Relaxed structures: Pna21 ZnGeN2(100) on C2/c BiVO4(110)

2 cells of ZnGeN2(100) on 2 of BiVO4(110), with [001] along [001]; the film is strained by −1.4% and −1.5% in the plane and +1.0% along its normal. The learned potential PET-MAD placed the film on the substrate, for up to three pairs of terminations. DFT then relaxed up to 6 Å on each side of the interface, with the rest of the substrate held and the rest of the film rigid, and the same atoms of each slab alone.

The interface (16 Bi, 28 Ge, 56 N, 64 O, 16 V and 28 Zn atoms), relaxed in r2SCAN+rVV10:
208
Lattice="5.1104 0 0 0.0016 12.6461 0 0 0 50.4" pbc="T T F"
O 2.999 3.998 6.669
O 0.445 10.321 6.669
Bi 1.324 2.122 6.902
Bi 3.88 8.445 6.902
O 4.467 6.286 7.081
O 1.913 12.609 7.081
O 4.568 1.022 7.545
O 2.014 7.345 7.545
V 3.949 4.812 7.745
V 1.394 11.135 7.745
O 0.271 3.776 8.04
O 2.827 10.099 8.04
O 2.407 2.218 8.753
O 4.963 8.541 8.753
V 3.817 1.169 9.044
V 1.262 7.492 9.044
O 3.133 5.037 9.283
O 0.578 11.36 9.283
O 0.594 6.094 9.811
O 3.15 12.417 9.811
O 5.006 1.76 10.079
Bi 1.328 3.891 10.139
O 2.451 8.083 10.079
Bi 3.884 10.214 10.139
Bi 1.304 0.146 11.389
Bi 3.86 6.469 11.389
O 2.586 2.226 11.504
O 0.032 8.549 11.504
O 4.549 4.168 11.733
O 1.995 10.491 11.733
O 1.994 5.145 12.165
O 4.55 11.468 12.165
V 3.836 2.811 12.522
V 1.282 9.134 12.522
O 0.003 1.681 12.812
O 2.559 8.004 12.812
O 2.558 0.281 13.409
O 0.004 6.604 13.409
V 1.281 5.473 13.7
V 3.837 11.796 13.7
O 3.123 3.14 14.057
O 0.569 9.463 14.057
O 0.568 4.116 14.489
O 3.124 10.439 14.489
O 2.558 6.018 14.732
O 0.004 12.341 14.732
Bi 1.28 1.78 14.864
Bi 3.836 8.103 14.864
Bi 3.835 4.433 16.038
Bi 1.281 10.756 16.038
O 2.557 0.195 16.169
O 0.003 6.518 16.169
O 4.548 2.097 16.413
O 1.993 8.42 16.413
O 1.992 3.074 16.845
O 4.548 9.397 16.845
V 3.834 0.74 17.201
V 1.28 7.063 17.201
O 2.557 5.932 17.492
O 0.003 12.255 17.492
O 0.002 4.533 18.089
O 2.558 10.856 18.089
V 1.279 3.402 18.38
V 3.835 9.725 18.38
O 3.121 1.069 18.736
O 0.567 7.392 18.736
O 0.591 2.087 19.234
O 3.164 8.361 19.151
O 2.543 3.989 19.392
O 0.029 10.277 19.389
Bi 3.751 5.977 19.544
Bi 1.254 12.303 19.458
O 2.625 10.7 20.73
Bi 3.663 2.33 20.822
Bi 1.345 8.675 20.76
O 4.561 0.006 20.898
O 1.956 6.307 21.037
O 4.889 4.42 21.059
O 4.757 7.29 21.714
V 3.979 11.23 21.673
V 1.092 5.095 21.972
O 1.797 1.223 22.081
O 2.256 3.88 22.144
O 0.161 10.188 22.089
O 2.843 8.88 22.768
O 4.394 1.964 22.899
O 3.321 11.796 23.129
V 4.015 7.719 23.193
V 0.766 1.3 23.393
O 0.495 5.256 23.604
O 3.094 6.397 23.659
Bi 3.578 4.311 24.126
Bi 2 10.637 24.265
O 0.628 12.435 24.268
O 0.112 8.245 24.438
O 1.1 2.411 24.736
N 3.083 11.561 26.064
N 3.33 5.258 26.159
Ge 5.033 8.563 26.216
Zn 5.013 11.845 26.172
Ge 0.228 2.293 26.347
N 3.53 2.364 26.286
N 3.233 8.676 26.289
Zn 0.155 5.425 26.46
N 0.724 10.101 26.892
Zn 2.71 0.654 26.954
Zn 2.646 6.949 26.973
N 0.947 3.776 27.135
Ge 2.598 10.148 27.14
N 0.709 0.746 27.201
Ge 2.798 3.808 27.152
N 0.649 7.148 27.188
N 3.267 3.91 28.936
Zn 0.078 10.162 28.893
N 3.172 10.236 28.892
N 3.375 0.575 28.976
Ge 0.11 0.672 28.968
Zn 0.158 3.831 29.017
N 3.366 6.909 28.986
Ge 0.099 7.029 28.977
Ge 2.683 5.425 29.826
N 0.835 5.54 29.778
Ge 2.661 11.746 29.823
N 0.81 11.815 29.761
Zn 2.688 2.231 29.869
N 0.646 8.514 29.934
Zn 2.663 8.562 29.871
N 0.677 2.141 29.957
N 3.217 5.336 31.596
N 3.218 11.659 31.596
Ge 0.112 2.259 31.718
Zn 0.119 5.435 31.679
Ge 0.113 8.582 31.718
Zn 0.12 11.758 31.679
N 3.375 2.353 31.768
N 3.376 8.676 31.768
N 0.82 3.757 32.52
N 0.821 10.08 32.52
Zn 2.673 0.677 32.61
Ge 2.668 3.853 32.571
Zn 2.674 7 32.61
Ge 2.668 10.176 32.571
N 0.661 0.775 32.694
N 0.662 7.098 32.694
N 3.216 3.935 34.343
N 3.217 10.258 34.343
Zn 0.119 3.837 34.427
Zn 0.119 10.16 34.427
N 3.375 0.595 34.515
Ge 0.112 0.69 34.466
N 3.376 6.918 34.515
Ge 0.113 7.013 34.466
Ge 2.668 5.419 35.318
N 0.821 5.515 35.268
Ge 2.669 11.742 35.318
N 0.822 11.838 35.268
N 0.661 2.174 35.441
Zn 2.674 2.272 35.357
N 0.662 8.496 35.441
Zn 2.674 8.595 35.357
N 3.217 5.336 37.09
N 3.218 11.659 37.09
Ge 0.112 2.259 37.213
Zn 0.119 5.435 37.174
Ge 0.113 8.582 37.213
Zn 0.12 11.758 37.174
N 3.375 2.353 37.263
N 3.376 8.676 37.263
N 0.82 3.757 38.015
N 0.821 10.08 38.015
Zn 2.673 0.677 38.104
Ge 2.668 3.853 38.065
Zn 2.674 7 38.104
Ge 2.668 10.176 38.065
N 0.661 0.775 38.189
N 0.662 7.098 38.189
N 3.221 3.933 39.839
N 3.222 10.256 39.839
Zn 0.123 3.83 39.933
Zn 0.124 10.153 39.933
N 3.389 0.608 40.003
Ge 0.134 0.701 39.973
N 3.39 6.931 40.003
Ge 0.134 7.024 39.973
Zn 2.651 2.258 40.803
Ge 2.655 5.437 40.754
N 0.82 5.509 40.755
Zn 2.652 8.581 40.803
N 0.821 11.832 40.755
Ge 2.656 11.76 40.754
N 0.646 2.186 40.952
N 0.647 8.509 40.952
N 3.236 5.334 42.564
N 3.236 11.657 42.564
Ge 0.15 2.163 42.807
N 3.401 2.295 42.82
Zn 0.11 5.468 42.773
Ge 0.151 8.486 42.807
N 3.401 8.617 42.82
Zn 0.111 11.791 42.773
Ge 2.54 3.802 43.209
Ge 2.541 10.126 43.209
Zn 2.485 0.656 43.425
Zn 2.486 6.979 43.425
N 0.816 3.755 43.469
N 0.817 10.078 43.469
N 0.637 0.726 43.725
N 0.638 7.049 43.725

The strained slab of Pna21 ZnGeN2(100) alone (28 Ge, 56 N and 28 Zn atoms), relaxed in r2SCAN+rVV10:
112
Lattice="5.1104 0 0 0.0016 12.6461 0 0 0 30.72" pbc="T T F"
N 3.178 5.378 6.516
N 3.179 11.701 6.516
N 3.353 2.341 6.793
Zn 5.035 5.45 6.82
N 3.353 8.664 6.793
Zn 5.036 11.773 6.82
Ge 5.081 2.301 7.025
Ge 5.082 8.624 7.025
Ge 2.691 3.939 7.437
Ge 2.692 10.262 7.437
Zn 2.654 0.633 7.476
N 0.83 3.807 7.452
Zn 2.655 6.956 7.476
N 0.831 10.13 7.452
N 0.669 0.772 7.691
N 0.67 7.094 7.691
N 3.186 3.916 9.302
N 3.187 10.239 9.302
Zn 0.079 3.841 9.444
Zn 0.08 10.164 9.444
N 3.358 0.59 9.502
Ge 0.08 0.667 9.491
N 3.359 6.913 9.502
Ge 0.08 6.99 9.491
N 0.815 5.494 10.247
N 0.816 11.818 10.247
Zn 2.662 2.27 10.312
Ge 2.669 5.398 10.277
Zn 2.663 8.593 10.312
Ge 2.67 11.721 10.277
N 0.648 2.166 10.414
N 0.649 8.489 10.414
N 3.2 5.327 12.064
Zn 0.102 5.425 12.148
N 3.201 11.65 12.064
Zn 0.103 11.748 12.148
Ge 0.094 2.249 12.186
N 3.358 2.344 12.236
Ge 0.095 8.572 12.186
N 3.358 8.667 12.236
N 0.803 3.748 12.988
Ge 2.65 3.843 13.039
N 0.804 10.071 12.988
Ge 2.651 10.166 13.039
Zn 2.655 0.667 13.078
Zn 2.656 6.99 13.078
N 0.644 0.766 13.162
N 0.645 7.089 13.162
N 3.199 3.926 14.811
N 3.2 10.249 14.811
Ge 0.095 0.681 14.934
Zn 0.101 3.828 14.895
Ge 0.095 7.004 14.934
Zn 0.102 10.151 14.895
N 3.358 0.586 14.983
N 3.359 6.909 14.983
N 0.804 5.505 15.737
N 0.805 11.828 15.737
Zn 2.656 2.262 15.825
Ge 2.651 5.41 15.786
Zn 2.657 8.585 15.825
Ge 2.652 11.733 15.786
N 0.644 2.164 15.909
N 0.645 8.487 15.909
N 3.2 5.327 17.558
Zn 0.102 5.425 17.642
N 3.201 11.65 17.558
Zn 0.103 11.748 17.642
Ge 0.094 2.249 17.681
N 3.358 2.344 17.731
Ge 0.095 8.572 17.681
N 3.358 8.667 17.731
N 0.803 3.748 18.483
Ge 2.65 3.843 18.533
N 0.804 10.071 18.483
Ge 2.651 10.166 18.533
Zn 2.655 0.667 18.572
Zn 2.656 6.99 18.572
N 0.644 0.766 18.657
N 0.645 7.089 18.657
N 3.204 3.923 20.307
N 3.205 10.246 20.307
Ge 0.116 0.691 20.441
Zn 0.106 3.82 20.401
Ge 0.117 7.014 20.441
Zn 0.107 10.143 20.401
N 3.372 0.599 20.471
N 3.373 6.922 20.471
Ge 2.638 5.428 21.222
N 0.803 5.499 21.223
N 0.804 11.822 21.223
Ge 2.639 11.751 21.222
Zn 2.634 2.248 21.271
Zn 2.635 8.571 21.271
N 0.629 2.177 21.42
N 0.63 8.5 21.42
N 3.218 5.325 23.032
N 3.219 11.648 23.032
Zn 0.093 5.458 23.241
Zn 0.094 11.781 23.241
Ge 0.133 2.153 23.275
N 3.383 2.285 23.288
Ge 0.134 8.476 23.275
N 3.384 8.608 23.288
Ge 2.523 3.793 23.677
Ge 2.523 10.116 23.677
Zn 2.468 0.646 23.893
N 0.799 3.745 23.937
Zn 2.469 6.969 23.893
N 0.8 10.068 23.937
N 0.62 0.717 24.193
N 0.621 7.04 24.193
